Relaxed surfaces of LaI (P-6m2)

Miller indices refer to the conventional cell with roughly a = 4.0 Å, c = 4.9 Å. A slab's termination, or an adsorbate's site, needn't be the most stable one. Unless it was free, the lattice is the bulk crystal's, which may come from another functional.

A (0001) slab (6 I and 6 La atoms), relaxed in r2SCAN:
12
Lattice="4.0415 0 0 0 7 0 0 0 30.2125" pbc="T T F"
I 2.021 5.774 7.916
La 2.021 3.541 10.299
La 0 6.98 10.254
I 0 2.335 12.677
I 2.021 5.858 12.707
La 0 0.012 15.117
La 2.021 3.512 15.095
I 0 2.358 17.506
I 2.021 5.835 17.536
La 0 0.041 19.913
La 2.021 3.48 19.958
I 0 2.274 22.297

A (10-11) slab (6 I and 6 La atoms), relaxed in r2SCAN with the first 4 atoms held:
12
Lattice="4.0415 0 0 2.0207 5.9871 0 0 0 30.3116" pbc="T T F"
I 4.041 3.183 13.499
La 2.021 5.836 13.973
I 2.021 1.137 16.339
La 4.041 3.79 16.812
I 2.021 1.244 7.703
La 4.041 3.763 8.487
I 2.021 5.224 10.682
La 2.021 1.914 11.078
I 2.021 5.084 19.134
La 2.021 1.765 19.744
La 2.021 5.881 22.249
I 4.041 3.163 22.281

A (10-10) slab (5 I and 5 La atoms), relaxed in r2SCAN with the first 4 atoms held:
10
Lattice="4.0415 0 0 0 4.8575 0 0 0 30.8067" pbc="T T F"
I 0 2.429 12.487
La 0 0 14.82
I 2.021 2.429 15.987
La 2.021 0 18.32
La 0 0 8.066
I 2.021 2.429 8.963
La 2.021 0 11.292
I 0 2.429 19.481
La 0 0 21.717
I 2.021 2.429 23.073

A (20-21) slab (10 I and 10 La atoms), relaxed in r2SCAN with the first 8 atoms held:
20
Lattice="4.0415 0 0 2.0207 10.3262 0 0 0 30.7322" pbc="T T F"
La 2.021 3.384 12.759
I 4.041 0.703 13.034
La 2.021 7.954 14.406
I 4.041 5.273 14.68
La 4.041 2.197 16.052
I 4.041 9.843 16.326
La 4.041 6.767 17.699
I 2.021 4.087 17.973
I 4.041 7.417 7.992
La 2.021 9.993 8.124
I 2.021 1.877 9.627
La 4.041 4.531 9.727
La 4.041 9.113 11.062
I 2.021 6.457 11.45
La 2.021 1.045 19.461
I 2.021 8.65 19.524
La 2.021 5.676 20.89
I 4.041 3.028 21.544
La 2.021 10.137 22.338
I 4.041 7.431 22.973

A (30-31) slab (14 I and 14 La atoms), relaxed in r2SCAN with the first 12 atoms held:
28
Lattice="4.0415 0 0 2.0207 14.9869 0 0 0 30.9545" pbc="T T F"
La 2.021 3.906 12.358
I 4.041 1.272 12.925
La 2.021 8.629 13.492
I 4.041 5.995 14.059
La 2.021 13.352 14.626
I 4.041 10.718 15.194
La 4.041 3.088 15.761
I 2.021 0.454 16.328
La 4.041 7.812 16.895
I 2.021 5.178 17.462
La 4.041 12.535 18.03
I 2.021 9.901 18.597
La 2.021 14.696 8.142
I 4.041 12.129 8.288
La 4.041 4.637 9.271
I 2.021 2.028 9.435
La 4.041 9.461 10.313
I 2.021 6.854 10.632
La 4.041 14.131 11.176
I 2.021 11.537 11.848
La 2.021 2.298 19.282
I 2.021 14.567 19.657
La 2.021 7.069 20.212
I 4.041 4.496 21.129
La 2.021 11.723 21.332
I 4.041 9.079 22.114
La 4.041 1.376 22.28
I 4.041 13.715 23.187

A (31-40) slab (15 I and 15 La atoms), relaxed in r2SCAN with the first 12 atoms held:
30
Lattice="4.8575 0 0 0 14.5717 0 0 0 29.8774" pbc="T T F"
I 2.429 13.451 12.35
La 0 5.044 12.674
I 2.429 2.802 13.321
La 0 8.967 13.644
I 2.429 6.725 14.292
La 0 12.89 14.615
I 2.429 10.649 15.262
La 0 2.242 15.586
I 2.429 0 16.233
La 0 6.165 16.557
I 2.429 3.923 17.204
La 0 10.088 17.527
La 0 0.045 8.199
I 2.429 12.311 8.248
La 0 3.873 9.004
I 2.429 1.715 9.495
La 0 7.713 10.023
I 2.429 5.585 10.445
La 0 11.888 10.695
I 2.429 9.541 11.309
La 0 1.128 11.724
I 2.429 7.842 18.178
La 0 14.068 18.481
I 2.429 11.785 19.112
La 0 3.425 19.412
I 2.429 1.122 20.26
La 0 7.346 20.345
La 0 10.927 21.064
I 2.429 5.047 21.21
I 2.429 9.007 22.25

A (30-31) slab (28 I and 28 La atoms), relaxed in r2SCAN with the first 26 atoms held:
56
Lattice="8.0829 0 0 2.0207 14.9869 0 0 0 31.5217" pbc="T T F"
I 4.041 5.995 12.358
I 8.083 5.995 12.358
La 2.021 13.352 12.925
La 6.062 13.352 12.925
I 4.041 10.718 13.492
I 8.083 10.718 13.492
La 4.041 3.088 14.059
La 8.083 3.088 14.059
I 2.021 0.454 14.626
I 6.062 0.454 14.626
La 4.041 7.812 15.194
La 8.083 7.812 15.194
I 2.021 5.178 15.761
I 6.062 5.178 15.761
La 4.041 12.535 16.328
La 8.083 12.535 16.328
I 2.021 9.901 16.895
I 6.062 9.901 16.895
La 2.021 2.271 17.462
La 6.062 2.271 17.462
I 2.021 14.624 18.03
I 6.062 14.624 18.03
La 2.021 6.994 18.597
La 6.062 6.994 18.597
I 4.041 4.36 19.164
I 8.083 4.36 19.164
I 2.031 2.086 7.875
La 4.055 9.197 8.697
La 8.07 9.213 8.709
I 2.015 6.644 8.795
I 6.067 6.615 8.839
La 4.03 14.291 9.623
La 8.09 14.122 9.895
I 2.053 11.547 9.979
I 6.028 11.555 9.976
La 2.023 3.872 10.66
La 6.061 3.902 10.852
I 4.067 1.301 11.295
I 8.058 1.304 11.298
La 2.022 8.612 11.716
La 6.061 8.611 11.726
La 6.062 11.752 19.833
La 2.024 11.73 19.904
I 4.081 9.017 20.255
I 8.044 9.017 20.255
La 4.04 1.527 20.779
La 8.086 1.527 20.784
I 4.044 13.977 21.666
I 8.082 13.975 21.664
La 4.087 6.16 21.871
La 8.04 6.161 21.869
I 6.063 3.501 22.694
I 2.022 3.556 22.663
La 4.518 10.877 22.869
La 7.609 10.878 22.867
I 6.064 8.017 23.863

A (21-33) slab (15 I and 15 La atoms), relaxed in r2SCAN with the first 12 atoms held:
30
Lattice="6.3189 0 0 -1.2924 10.6143 0 0 0 30.1529" pbc="T T F"
La 1.149 0.909 12.088
I 3.016 5.753 12.942
La -0.143 4.599 13.113
I 1.724 9.443 13.967
La 4.883 8.289 14.137
I 1.724 2.518 14.991
La 4.883 1.364 15.162
I 0.431 6.208 16.016
La 3.591 5.054 16.186
I -0.861 9.897 17.04
La 2.298 8.743 17.211
I 5.458 2.973 18.064
I 0.481 8.43 7.6
La 3.476 7.442 8.286
I 0.56 1.59 8.75
La 3.583 0.241 9.183
I 5.508 5.234 9.793
La 2.316 4.1 10.136
La 1.124 7.783 11.027
I 4.285 8.971 10.968
I 4.295 2.048 11.936
La 2.313 1.781 18.324
I 4.2 6.628 19.035
La 1.045 5.487 19.304
La -0.128 9.051 20.191
I 2.973 10.318 20.23
La -0.19 2.428 21.148
I 2.923 3.344 21.37
La 5.012 5.885 22.062
I 1.663 7.112 22.389

A (21-30) slab (12 I and 12 La atoms), relaxed in r2SCAN with the first 10 atoms held:
24
Lattice="4.8575 0 0 0 10.6927 0 0 0 30.6327" pbc="T T F"
I 2.429 9.165 12.23
La 0 4.583 13.112
I 2.429 2.291 13.552
La 0 8.401 14.434
I 2.429 6.11 14.875
La 0 1.528 15.757
I 2.429 9.929 16.198
La 0 5.346 17.08
I 2.429 3.055 17.521
La 0 9.165 18.403
I 2.429 8.384 8.043
La 0 10.682 8.209
La 0 3.67 9.396
I 2.429 1.527 9.654
La 0 7.755 10.44
I 2.429 5.365 10.863
La 0 0.743 11.834
I 2.429 6.864 18.864
La 0 2.339 19.734
I 2.429 0.018 20.137
La 0 6.193 21.007
I 2.429 3.796 21.664
La 0 9.67 22.004
I 2.429 7.657 23.028

A (11-20) slab (16 I and 16 La atoms), relaxed in r2SCAN:
32
Lattice="4.8575 0 0 0 14.0001 0 0 0 31.8059" pbc="T T F"
I 2.429 11.737 7.612
La 0 13.923 8.263
I 2.429 8.149 9.635
La 0 10.631 9.874
I 2.429 1.146 9.99
La 0 3.315 10.027
I 2.429 4.683 11.817
La 0 7.066 11.802
I 2.429 11.642 11.852
La 0 13.992 11.962
La 0 3.511 13.835
I 2.429 8.16 13.819
La 0 10.501 13.866
I 2.429 1.196 13.969
La 0 7.009 15.84
I 2.429 4.676 15.887
I 2.429 11.676 15.919
La 0 0.009 15.965
I 2.429 8.196 17.837
La 0 3.501 17.94
I 2.429 1.16 17.987
La 0 10.511 17.971
La 0 6.992 19.844
La 0 0.066 20.004
I 2.429 4.642 19.954
I 2.429 11.683 19.989
I 2.429 8.146 21.816
La 0 10.315 21.779
La 0 3.631 21.932
I 2.429 1.149 22.171
La 0 6.923 23.543
I 2.429 4.737 24.194

A (31-41) slab (15 I and 15 La atoms), relaxed in r2SCAN with the first 10 atoms held:
30
Lattice="6.3189 0 0 -2.7281 11.4231 0 0 0 29.1254" pbc="T T F"
La 2.442 3.364 12.58
I 1.867 0.049 12.738
La -0.143 6.321 13.531
I -0.718 3.006 13.69
La 3.591 9.278 14.483
I 3.016 5.963 14.642
La 3.734 0.813 15.435
I 0.431 8.921 15.594
La 1.149 3.77 16.387
I 0.575 0.455 16.546
I 3.096 8.066 7.889
La 3.384 11.356 8.193
I 0.256 10.951 8.741
La 3.704 2.766 9.088
La 1.326 5.845 9.81
I 0.541 2.613 9.895
La -1.56 8.913 10.695
I 4.442 5.533 10.809
La 4.994 0.393 11.638
I 1.657 8.486 11.771
La -1.426 6.73 17.354
I 4.268 3.391 17.474
La 2.391 9.663 18.279
I 1.734 6.323 18.439
La 2.391 1.313 19.192
I -0.7 9.386 19.579
La -0.246 4.186 20.04
I 5.558 0.819 20.487
La 3.839 6.964 20.808
I 2.859 3.836 21.417

A (31-40) slab (30 I and 30 La atoms), relaxed in r2SCAN with the first 24 atoms held:
60
Lattice="9.715 0 0 0 14.5717 0 0 0 30.2009" pbc="T T F"
I 2.429 13.451 12.35
I 7.286 13.451 12.35
La 0 5.044 12.674
La 4.857 5.044 12.674
I 2.429 2.802 13.321
I 7.286 2.802 13.321
La 0 8.967 13.644
La 4.857 8.967 13.644
I 2.429 6.725 14.292
I 7.286 6.725 14.292
La 0 12.89 14.615
La 4.857 12.89 14.615
I 2.429 10.649 15.262
I 7.286 10.649 15.262
La 0 2.242 15.586
La 4.857 2.242 15.586
I 2.429 0 16.233
I 7.286 0 16.233
La 0 6.165 16.557
La 4.857 6.165 16.557
I 2.429 3.923 17.204
I 7.286 3.923 17.204
La 0 10.088 17.527
La 4.857 10.088 17.527
La 0 14.54 8.218
I 2.361 12.216 8.336
I 7.354 12.216 8.336
La 0 3.78 9.113
La 4.857 4.05 9.111
I 2.56 1.676 9.287
I 7.155 1.676 9.287
La 0 7.73 9.969
La 4.857 7.765 10.063
I 2.408 5.613 10.456
I 7.307 5.613 10.456
La 4.857 11.747 10.676
La 0 11.87 10.712
I 2.4 9.527 11.364
I 7.315 9.527 11.364
La 0 1.148 11.674
La 4.857 1.185 11.752
I 2.438 7.838 18.194
I 7.277 7.838 18.194
La 0 14.002 18.398
La 4.857 14.012 18.531
I 2.379 11.779 19.093
I 7.336 11.779 19.093
La 0 3.486 19.428
La 4.857 3.29 19.481
I 2.245 1.051 20.278
I 7.47 1.051 20.278
La 0 7.365 20.383
La 4.857 7.382 20.397
La 4.857 11.29 21.136
I 2.449 5.052 21.215
I 7.266 5.052 21.215
La 0 11.065 21.165
La 4.857 0.042 21.954
I 2.441 9.074 22.2
I 7.274 9.074 22.2
